Relaxed point defects in TaN (P-6m2)

Each is one defect in a periodic cell, named by the atoms that it adds and removes. Nearby atoms may have rearranged, and its site needn't be the most stable one. Unless it was free, the lattice is the bulk crystal's, which may come from another functional.

One interstitial H atom (HN16Ta16), relaxed in r2SCAN with the lattice free:
33
Lattice="-4.4193 2.5515 -5.765 4.4193 -2.5515 -5.765 1.47 -7.6597 0" pbc="T T T"
N 1.452 -5.924 -10.149
N 0.001 -3.385 -10.138
H 2.945 -6.786 -8.695
Ta -0.004 -5.083 -8.695
Ta 1.471 -2.527 -8.695
Ta -0.057 -0.009 -8.695
N -1.473 -5.936 -7.252
N 0.001 -3.385 -7.252
N 2.947 -3.379 -7.257
N -1.474 -0.832 -7.257
N 2.944 -8.51 -7.243
N 1.452 -5.924 -7.241
Ta 1.473 -7.639 -5.813
Ta 4.418 -7.636 -5.814
Ta -0.001 -5.085 -5.811
Ta 2.948 -5.084 -5.813
Ta -1.472 -2.533 -5.811
Ta 1.473 -2.53 -5.812
Ta -2.947 0.021 -5.812
N 2.947 -8.488 -4.373
N -1.475 -5.958 -4.382
N 1.478 -5.939 -4.371
N 0.018 -3.371 -4.382
N 2.945 -3.383 -4.368
N -1.472 -0.827 -4.368
Ta 1.481 -7.639 -2.93
Ta 0.057 -5.118 -2.93
Ta 2.952 -5.091 -2.93
Ta -1.475 -2.466 -2.93
Ta 1.469 -2.53 -2.93
N 1.478 -5.939 -1.489
N 0.018 -3.371 -1.478
Ta 1.473 -7.639 -0.046
